Relaxed crystal structures

LiCoAlF6 (P312), relaxed in r2SCAN+U:
{"group": "P312", "cell": {"a": 4.865, "c": 4.401}, "sites": [["Co", "1a", 0, 0, 0], ["Al", "1d", "1/3", "2/3", 0.5], ["Li", "1f", "2/3", "1/3", 0.5], ["F", "6l", 0.3358, 0.3595, 0.2694]]}

CoHfF6 (P-1), relaxed in r2SCAN+U:
{"group": "P-1", "cell": {"a": 5.344, "b": 5.368, "c": 5.594, "alpha": 62.14, "beta": 62.16, "gamma": 60.81}, "sites": [["Co", "1a", 0, 0, 0], ["Hf", "1h", 0.5, 0.5, 0.5], ["F", "2i", 0.1559, 0.7464, 0.7475], ["F", "2i", 0.2497, 0.6486, 0.252], ["F", "2i", 0.3501, 0.1542, 0.7439]]}

LiCoAlF6 (R3), relaxed in r2SCAN+U:
{"group": "R3", "cell": {"a": 4.952, "c": 13.592}, "sites": [["Co", "3a", 0, 0, 0], ["Al", "3a", 0, 0, 0.5041], ["Li", "3a", 0, 0, 0.2015], ["F", "9b", 0.2823, 0.3408, 0.0992], ["F", "9b", 0.6816, 0.6388, 0.9174]]}

NaCoAlF6 (R3), relaxed in r2SCAN+U:
{"group": "R3", "cell": {"a": 5.325, "c": 12.993}, "sites": [["Co", "3a", 0, 0, 0], ["Al", "3a", 0, 0, 0.5], ["Na", "3a", 0, 0, 0.2612], ["F", "9b", 0.2493, 0.3582, 0.0858], ["F", "9b", 0.7431, 0.6425, 0.9126]]}

CoSiF6 (P312), relaxed in r2SCAN+U:
{"group": "P312", "cell": {"a": 4.698, "c": 4.399}, "sites": [["Co", "1a", 0, 0, 0], ["Si", "1d", "1/3", "2/3", 0.5], ["F", "6l", 0.3318, 0.3714, 0.2771]]}
